Relaxed structures: Fm-3m BaO(100) on P4/nmm CaHBr(001)

1 cell of BaO(100) on 1 of CaHBr(001), with [01-1] along [100]; the film is strained by −1.5% and −1.5% in the plane and +1.3% along its normal. The learned potential PET-MAD placed the film on the substrate, for up to three pairs of terminations. DFT then relaxed up to 6 Å on each side of the interface, with the rest of the substrate held and the rest of the film rigid, and the same atoms of each slab alone.

The interface (7 Ba, 6 Br, 6 Ca, 6 H and 7 O atoms), relaxed in r2SCAN+rVV10:
32
Lattice="3.8405 0 0 0 3.8405 0 0 0 56" pbc="T T F"
Br 1.919 0.004 7.305
Ca 3.839 1.923 8.662
H 3.84 0.002 9.949
H 1.914 1.922 9.948
Ca 1.914 0.002 11.243
Br 0 1.92 12.543
Br 1.92 0 15.214
Ca 0 1.92 16.526
H 0 0 17.818
H 1.92 1.92 17.818
Ca 1.92 0 19.111
Br 0 1.92 20.423
Br 1.92 0 23.094
Ca 0 1.92 24.406
H 0 0 25.703
H 1.92 1.92 25.703
Ca 1.92 0 26.991
Br 3.839 1.92 28.317
Ba 0.093 1.915 31.903
O 2.008 3.833 32.048
O 0.092 1.915 34.608
Ba 2.013 3.835 34.676
Ba 0.092 1.914 37.48
O 2.012 3.835 37.48
O 0.092 1.914 40.275
Ba 2.012 3.835 40.275
Ba 0.092 1.914 43.069
O 2.012 3.835 43.069
O 0.088 1.919 45.938
Ba 2.015 3.838 45.876
O 2.01 3.828 48.489
Ba 0.093 1.913 48.646

The strained slab of Fm-3m BaO(100) alone (7 Ba and 7 O atoms), relaxed in r2SCAN+rVV10:
14
Lattice="3.8405 0 0 0 3.8405 0 0 0 30.24" pbc="T T F"
Ba 0.095 1.913 6.757
O 2.014 3.832 6.908
O 0.094 1.914 9.432
Ba 2.015 3.833 9.522
Ba 0.095 1.913 12.326
O 2.016 3.833 12.326
O 0.095 1.913 15.12
Ba 2.016 3.833 15.12
Ba 0.095 1.913 17.914
O 2.016 3.833 17.914
Ba 2.018 3.837 20.721
O 0.091 1.918 20.783
O 2.013 3.827 23.334
Ba 0.096 1.912 23.491
